Relaxed surfaces of LuNiBCo3 (P6/mmm)

Miller indices refer to the conventional cell with roughly a = 4.9 Å, c = 6.8 Å. A slab's termination, or an adsorbate's site, needn't be the most stable one. Unless it was free, the lattice is the bulk crystal's, which may come from another functional.

A (11-22) slab (12 B, 36 Co, 12 Lu and 12 Ni atoms, net moment 44.6 μB), relaxed in r2SCAN+rVV10:
72
Lattice="8.4601 0 0 0 8.3895 0 0 0 26.864" pbc="T T F"
Co 0 0.318 7.711
Lu 4.23 1.161 8.409
B 1.52 1.38 8.36
B 6.94 1.38 8.36
Co 2.231 3.35 8.452
Co 6.229 3.35 8.452
Ni 2.963 5.553 8.472
Ni 5.497 5.553 8.472
Lu 0 5.604 8.612
Co 2.019 7.823 8.655
Co 6.441 7.823 8.655
Co 0 2.526 9.046
Co 4.23 7.127 9.691
Co 2.151 1.861 10.239
Co 6.31 1.861 10.239
B 2.798 8.305 10.428
B 5.662 8.305 10.428
Lu 0 8.374 10.441
Ni 1.311 4.077 10.491
Lu 4.23 4.113 10.536
Ni 7.15 4.077 10.491
Co 2.108 6.369 10.578
Co 6.352 6.369 10.578
Co 4.23 1.104 11.23
Co 0 5.748 11.613
Co 2.109 0.425 12.259
Co 6.351 0.425 12.259
Ni 2.81 2.7 12.431
Ni 5.65 2.7 12.431
B 1.424 6.909 12.432
Lu 4.23 6.895 12.442
B 7.036 6.909 12.432
Lu 0 2.702 12.513
Co 2.108 4.998 12.595
Co 6.353 4.998 12.595
Co 0 8.088 13.26
Co 4.23 4.283 13.604
Co 2.122 7.374 14.269
Co 6.338 7.374 14.269
Ni 1.42 1.282 14.433
Lu 4.23 1.279 14.351
Ni 7.04 1.282 14.433
Lu 0 5.476 14.422
B 2.806 5.462 14.432
B 5.654 5.462 14.432
Co 2.121 3.557 14.605
Co 6.339 3.557 14.605
Co 4.23 6.623 15.251
Co 0 2.877 15.634
Co 2.122 6.002 16.286
Co 6.338 6.002 16.286
Lu 0 8.258 16.328
Lu 4.23 3.997 16.423
B 1.432 4.066 16.436
B 7.028 4.066 16.436
Ni 2.919 8.294 16.373
Ni 5.541 8.294 16.373
Co 2.08 2.121 16.625
Co 6.381 2.121 16.625
Co 0 5.245 17.173
Co 4.23 1.456 17.818
Co 2.211 4.548 18.209
Co 6.249 4.548 18.209
Lu 4.23 6.767 18.252
Co 1.999 0.632 18.412
Co 6.461 0.632 18.412
Ni 1.267 6.818 18.392
Ni 7.193 6.818 18.392
B 2.71 2.602 18.504
B 5.75 2.602 18.504
Lu 0 2.821 18.455
Co 4.23 3.664 19.153

A (10-10) slab (6 B, 18 Co, 6 Lu and 6 Ni atoms, net moment 22.6 μB), relaxed in r2SCAN+rVV10 with the first 12 atoms held:
36
Lattice="4.8845 0 0 0 6.8209 0 0 0 26.5202" pbc="T T F"
Lu 2.442 0 11.85
Co 0 1.954 11.85
Lu 2.442 3.41 11.85
Co 0 4.867 11.85
Ni 0 0 13.26
B 0 3.41 13.26
Co 1.221 1.954 13.965
Co 3.663 1.954 13.965
Co 1.221 4.867 13.965
Co 3.663 4.867 13.965
Ni 2.442 0 14.67
B 2.442 3.41 14.67
Co 2.442 1.849 7.593
Lu 0 3.41 7.61
Co 2.442 4.972 7.593
Lu 0 0 7.886
B 2.442 3.41 8.791
Ni 2.442 0 9.133
Co 1.22 1.979 9.701
Co 3.664 1.979 9.701
Co 1.22 4.841 9.701
Co 3.664 4.841 9.701
B 0 3.41 10.423
Ni 0 0 10.501
Lu 0 0 16.009
Co 2.442 1.923 16.122
Lu 0 3.41 16.096
Co 2.442 4.898 16.122
B 2.442 3.41 17.464
Ni 2.442 0 17.815
Co 1.232 2.053 18.289
Co 3.653 2.053 18.289
Co 1.232 4.768 18.289
Co 3.653 4.768 18.289
Ni 0 0 18.556
B 0 3.41 18.943

A (0001) slab (4 B, 12 Co, 4 Lu and 4 Ni atoms, net moment 13.9 μB), relaxed in r2SCAN+rVV10 with the first 9 atoms held:
24
Lattice="4.8845 0 0 -2.4422 4.2301 0 0 0 26.9278" pbc="T T F"
Lu 0 0 11.03
B 2.442 1.41 11.03
B 0 2.82 11.03
Co 2.442 0 12.487
Co -1.221 2.115 12.487
Co 1.221 2.115 12.487
Lu 0 0 14.441
Ni 2.442 1.41 14.441
Ni 0 2.82 14.441
Ni 2.442 1.41 7.62
Ni 0 2.82 7.62
Lu 0 0 7.779
Co 2.442 0 9.562
Co -1.221 2.115 9.562
Co 1.221 2.115 9.562
Co 2.442 0 16.391
Co -1.221 2.115 16.391
Co 1.221 2.115 16.391
Lu 0 0 17.903
B 2.442 1.41 17.86
B 0 2.82 17.86
Co 2.442 0 19.272
Co -1.221 2.115 19.272
Co 1.221 2.115 19.272

A (10-11) slab (6 B, 18 Co, 6 Lu and 6 Ni atoms, net moment 22.8 μB), relaxed in r2SCAN+rVV10 with the first 14 atoms held:
36
Lattice="4.8845 0 0 2.4422 8.0261 0 0 0 25.4255" pbc="T T F"
Ni 2.442 5.054 10.616
Lu 2.442 0.669 11.215
Ni 4.884 4.31 11.814
Co 4.884 1.907 11.982
Co 3.663 6.343 12.245
Co 6.106 6.343 12.245
B 2.442 7.952 12.413
Lu 2.442 3.567 13.012
B 4.884 7.209 13.611
Co 1.221 0.792 13.78
Co 3.663 0.792 13.78
Co 4.884 5.228 14.042
Ni 4.884 2.824 14.211
Lu 2.442 6.466 14.81
Lu 4.884 2.745 7.71
Ni 2.442 6.51 8.324
Co 2.442 4.175 8.446
B 2.442 2.161 8.603
Co 1.261 0.536 8.7
Co 3.624 0.536 8.7
Lu 4.884 5.818 9.494
B 4.884 1.386 10.006
Co 1.211 3.027 10.124
Co 3.673 3.027 10.124
Co 2.442 7.45 10.443
Ni 2.442 2.089 15.419
Co 4.884 7.656 15.557
Co 3.685 4.112 15.982
Co 6.084 4.112 15.982
B 4.884 5.711 15.972
Lu 4.884 1.292 16.528
B 2.442 4.936 17.328
Co 3.652 6.467 17.334
Co 6.117 6.467 17.334
Ni 2.442 0.586 17.627
Co 2.442 2.912 17.599

A (11-20) slab (10 B, 30 Co, 10 Lu and 10 Ni atoms, net moment 38 μB), relaxed in r2SCAN+rVV10 with the first 24 atoms held:
60
Lattice="6.8209 0 0 0 8.4601 0 0 0 26.23" pbc="T T F"
Co 1.954 2.115 11.283
Co 4.867 2.115 11.283
Co 1.954 6.345 11.283
Co 4.867 6.345 11.283
Lu 0 0 12.504
Lu 3.41 0 12.504
Ni 0 2.82 12.504
B 3.41 2.82 12.504
Co 1.954 4.23 12.504
Co 4.867 4.23 12.504
Ni 0 5.64 12.504
B 3.41 5.64 12.504
Co 1.954 2.115 13.726
Co 4.867 2.115 13.726
Co 1.954 6.345 13.726
Co 4.867 6.345 13.726
Co 1.954 0 14.947
Co 4.867 0 14.947
Ni 0 1.41 14.947
B 3.41 1.41 14.947
Lu 0 4.23 14.947
Lu 3.41 4.23 14.947
Ni 0 7.05 14.947
B 3.41 7.05 14.947
B 3.41 2.816 7.643
Co 2.065 4.23 7.623
Co 4.756 4.23 7.623
B 3.41 5.644 7.643
Lu 3.41 0 7.739
Ni 0 2.987 7.798
Ni 0 5.473 7.798
Lu 0 0 7.967
Co 1.99 2.074 8.744
Co 4.831 2.074 8.744
Co 1.99 6.387 8.744
Co 4.831 6.387 8.744
Co 1.947 0 10.099
Co 4.874 0 10.099
B 3.41 1.415 10.05
Ni 0 1.487 10.092
Lu 3.41 4.23 10.064
Ni 0 6.973 10.092
B 3.41 7.045 10.05
Lu 0 4.23 10.154
Co 1.975 2.098 16.239
Co 4.845 2.098 16.239
Co 1.975 6.362 16.239
Co 4.845 6.362 16.239
Lu 0 0 17.2
Lu 3.41 0 17.347
Ni 0 2.984 17.437
Ni 0 5.476 17.437
Co 2.073 4.23 17.518
Co 4.748 4.23 17.518
B 3.41 2.727 17.569
B 3.41 5.733 17.569
Co 1.838 2.084 18.62
Co 4.983 2.084 18.62
Co 1.838 6.376 18.62
Co 4.983 6.376 18.62

A (20-21) slab (12 B, 36 Co, 12 Lu and 12 Ni atoms, net moment 44.8 μB), relaxed in r2SCAN+rVV10 with the first 26 atoms held:
72
Lattice="4.8845 0 0 2.4422 14.2827 0 0 0 27.0242" pbc="T T F"
B 4.884 2.422 11.324
Lu 4.884 13.03 11.66
B 2.442 9.355 11.997
Co 4.884 0.614 12.239
Co 3.663 7.755 12.239
Co 6.106 7.755 12.239
Ni 4.884 5.68 12.334
Lu 2.442 2.005 12.67
Ni 2.442 12.612 13.007
Co 4.884 3.396 13.102
Co 3.663 10.537 13.102
Co 6.106 10.537 13.102
B 4.884 8.937 13.344
Lu 2.442 5.262 13.68
B 4.884 1.587 14.017
Co 4.884 7.128 14.259
Co 3.663 14.27 14.259
Co 6.106 14.27 14.259
Ni 4.884 12.195 14.354
Lu 2.442 8.52 14.691
Ni 4.884 4.845 15.027
Co 1.221 2.769 15.122
Co 3.663 2.769 15.122
Co 4.884 9.911 15.122
B 2.442 1.169 15.364
Lu 2.442 11.777 15.701
B 4.884 10.61 7.921
Lu 2.442 14.164 7.903
Co 2.442 1.742 8.209
Co 3.647 9.123 8.17
Co 6.122 9.123 8.17
Ni 2.442 6.955 8.439
Lu 4.884 3.261 8.637
Co 3.662 11.736 8.928
Co 6.107 11.736 8.928
Ni 4.884 13.765 9.04
Co 2.442 4.746 9.062
B 2.442 10.196 9.302
Lu 4.884 6.583 9.73
B 2.442 2.874 9.814
Co 1.211 1.243 10.207
Co 3.674 1.243 10.207
Co 2.442 8.419 10.219
Ni 2.442 13.409 10.354
Lu 4.884 9.795 10.652
Co 1.218 4.022 11.035
Co 3.666 4.022 11.035
Ni 2.442 6.1 11.006
Co 2.442 11.15 11.056
B 4.884 8.091 16.029
Co 4.884 13.596 16.327
Ni 2.442 4.437 16.355
Co 1.21 6.508 16.355
Co 3.674 6.508 16.355
Lu 4.884 0.737 16.691
Co 2.442 2.126 17.137
Co 3.661 9.276 17.129
Co 6.107 9.276 17.129
Ni 4.884 11.318 17.334
Lu 4.884 3.971 17.632
B 2.442 7.676 17.57
B 2.442 0.36 18.048
Ni 2.442 11.066 18.23
Co 2.442 5.807 18.316
Co 3.677 13.103 18.477
Co 6.092 13.103 18.477
Lu 4.884 7.357 18.706
Ni 2.442 3.588 18.925
Co 2.442 8.891 19.108
Co 1.241 1.448 19.177
Co 3.643 1.448 19.177
B 2.442 14.258 19.478

A (10-11) slab (12 B, 36 Co, 12 Lu and 12 Ni atoms, net moment 45.6 μB), relaxed in r2SCAN+rVV10:
72
Lattice="4.8845 0 0 0 16.0523 0 0 0 26.0247" pbc="T T F"
Lu 0 2.75 7.703
Ni 0 14.602 8.335
Ni 2.442 6.503 8.403
Co 0 12.27 8.393
Co 2.442 4.2 8.461
B 2.442 2.18 8.608
B 0 10.225 8.648
Co 1.261 0.563 8.692
Co 3.623 0.563 8.692
Co 1.218 8.688 8.673
Co 3.667 8.688 8.673
Lu 0 5.831 9.518
Lu 2.442 13.877 9.477
B 0 1.393 9.999
B 2.442 9.442 10.04
Co 1.237 11.037 10.006
Co 3.647 11.037 10.006
Co 1.211 3.047 10.116
Co 3.674 3.047 10.116
Co 2.442 7.496 10.468
Co 0 15.5 10.466
Ni 0 13.049 10.599
Ni 2.442 5.058 10.652
Lu 2.442 0.68 11.211
Lu 0 8.723 11.227
Ni 2.442 12.322 11.746
Ni 0 4.295 11.82
Co 0 1.903 11.957
Co 2.442 9.962 11.959
Co 1.233 14.341 12.239
Co 3.652 14.341 12.239
Co 1.223 6.349 12.272
Co 3.661 6.349 12.272
B 2.442 7.966 12.426
B 0 15.955 12.419
Lu 2.442 3.567 13.012
Lu 0 11.593 13.012
B 0 7.232 13.606
B 2.442 15.221 13.599
Co 1.223 0.785 13.752
Co 3.661 0.785 13.752
Co 1.233 8.846 13.786
Co 3.652 8.846 13.786
Co 0 5.232 14.068
Co 2.442 13.225 14.065
Ni 0 2.84 14.204
Ni 2.442 10.865 14.278
Lu 2.442 6.454 14.813
Lu 0 14.463 14.797
Ni 2.442 2.076 15.373
Ni 0 10.138 15.426
Co 0 7.687 15.558
Co 2.442 15.691 15.556
Co 1.211 4.087 15.909
Co 3.674 4.087 15.909
B 0 5.742 16.026
Co 1.237 12.15 16.019
Co 3.647 12.15 16.019
B 2.442 13.745 15.985
Lu 0 1.304 16.507
Lu 2.442 9.31 16.547
Co 1.261 6.571 17.332
Co 3.623 6.571 17.332
B 2.442 4.955 17.417
B 0 12.962 17.377
Co 1.218 14.499 17.352
Co 3.667 14.499 17.352
Ni 2.442 0.631 17.621
Co 2.442 2.935 17.564
Co 0 10.917 17.632
Ni 0 8.585 17.69
Lu 0 4.384 18.322

A (10-12) slab (8 B, 24 Co, 8 Lu and 8 Ni atoms, net moment 28.7 μB), relaxed in r2SCAN+rVV10:
48
Lattice="4.8845 0 0 0 10.8673 0 0 0 25.4727" pbc="T T F"
Co 2.442 1.367 7.72
B 2.442 3.293 7.856
Ni 0 8.491 8.082
Lu 0 2.109 8.632
Co 1.21 4.731 8.589
Co 3.674 4.731 8.589
Co 1.248 10.397 8.921
Co 3.636 10.397 8.921
Lu 2.442 7.597 8.954
Ni 0 6.514 9.524
B 2.442 1.019 9.611
Co 2.442 3.081 9.868
Co 0 8.846 10.353
Ni 2.442 5.367 10.53
B 0 10.84 10.48
Co 1.214 1.451 11.164
Co 3.67 1.451 11.164
Lu 0 4.276 11.424
Lu 2.442 9.741 11.435
Co 1.214 7.132 11.594
Co 3.67 7.132 11.594
Ni 2.442 3.173 12.312
B 0 8.608 12.329
Co 0 10.638 12.491
Co 2.442 5.499 12.982
B 2.442 7.528 13.143
Ni 0 2.096 13.161
Co 1.228 9.004 13.879
Co 3.657 9.004 13.879
Lu 2.442 0.994 14.049
Lu 0 6.396 14.037
Co 1.228 3.818 14.309
Co 3.657 3.818 14.309
Ni 0 10.77 14.943
B 2.442 5.297 14.993
Co 2.442 7.291 15.119
Co 0 2.189 15.605
B 0 4.25 15.862
Ni 2.442 9.623 15.949
Lu 0 8.54 16.519
Co 1.194 5.739 16.552
Co 3.69 5.739 16.552
Lu 2.442 3.16 16.841
Co 1.232 0.539 16.884
Co 3.652 0.539 16.884
Ni 2.442 7.645 17.391
B 0 1.977 17.617
Co 0 3.903 17.753
